Relaxed crystal structures

As2Te3 (R-3m), relaxed in rev-vdW-DF2:
{"group": "R-3m", "cell": {"a": 4.083, "c": 29.339}, "sites": [["As", "6c", 0, 0, 0.3964], ["Te", "3a", 0, 0, 0], ["Te", "6c", 0, 0, 0.2156]]}

BaMgPbAs2 (R-3m), relaxed in rev-vdW-DF2:
{"group": "R-3m", "cell": {"a": 4.447, "c": 51.616}, "sites": [["Ba", "6c", 0, 0, 0.0751], ["Mg", "6c", 0, 0, 0.3519], ["Pb", "6c", 0, 0, 0.192], ["As", "6c", 0, 0, 0.2991], ["As", "6c", 0, 0, 0.4477]]}

MgTlAs (R-3m), relaxed in rev-vdW-DF2:
{"group": "R-3m", "cell": {"a": 4.445, "c": 28.47}, "sites": [["Mg", "6c", 0, 0, 0.2988], ["Tl", "6c", 0, 0, 0.124], ["As", "6c", 0, 0, 0.3945]]}

SrPb2SbAs (R3m), relaxed in rev-vdW-DF2:
{"group": "R3m", "cell": {"a": 4.455, "c": 28.487}, "sites": [["Sr", "3a", 0, 0, 0], ["Pb", "3a", 0, 0, 0.2025], ["Pb", "3a", 0, 0, 0.7789], ["As", "3a", 0, 0, 0.3962], ["Sb", "3a", 0, 0, 0.5909]]}

SrZnPbAs2 (R-3m), relaxed in rev-vdW-DF2:
{"group": "R-3m", "cell": {"a": 4.27, "c": 50.165}, "sites": [["Sr", "6c", 0, 0, 0.0718], ["Zn", "6c", 0, 0, 0.3521], ["Pb", "6c", 0, 0, 0.1942], ["As", "6c", 0, 0, 0.3002], ["As", "6c", 0, 0, 0.4433]]}

CaZnPbAs2 (R-3m), relaxed in rev-vdW-DF2:
{"group": "R-3m", "cell": {"a": 4.195, "c": 48.921}, "sites": [["Ca", "6c", 0, 0, 0.0709], ["Zn", "6c", 0, 0, 0.3521], ["Pb", "6c", 0, 0, 0.1957], ["As", "6c", 0, 0, 0.2988], ["As", "6c", 0, 0, 0.4401]]}

CaZnPbAs2 (R3m), relaxed in rev-vdW-DF2:
{"group": "R3m", "cell": {"a": 4.187, "c": 25.596}, "sites": [["Ca", "3a", 0, 0, 0], ["Zn", "3a", 0, 0, 0.5744], ["Pb", "3a", 0, 0, 0.4601], ["As", "3a", 0, 0, 0.7346], ["As", "3a", 0, 0, 0.2587]]}

CaZnPbAs2 (P-3m1), relaxed in rev-vdW-DF2:
{"group": "P-3m1", "cell": {"a": 4.176, "c": 16.615}, "sites": [["Ca", "2c", 0, 0, 0.2093], ["Zn", "2d", "1/3", "2/3", 0.0553], ["Pb", "2d", "1/3", "2/3", 0.5922], ["As", "2d", "1/3", "2/3", 0.898], ["As", "2d", "1/3", "2/3", 0.3155]]}
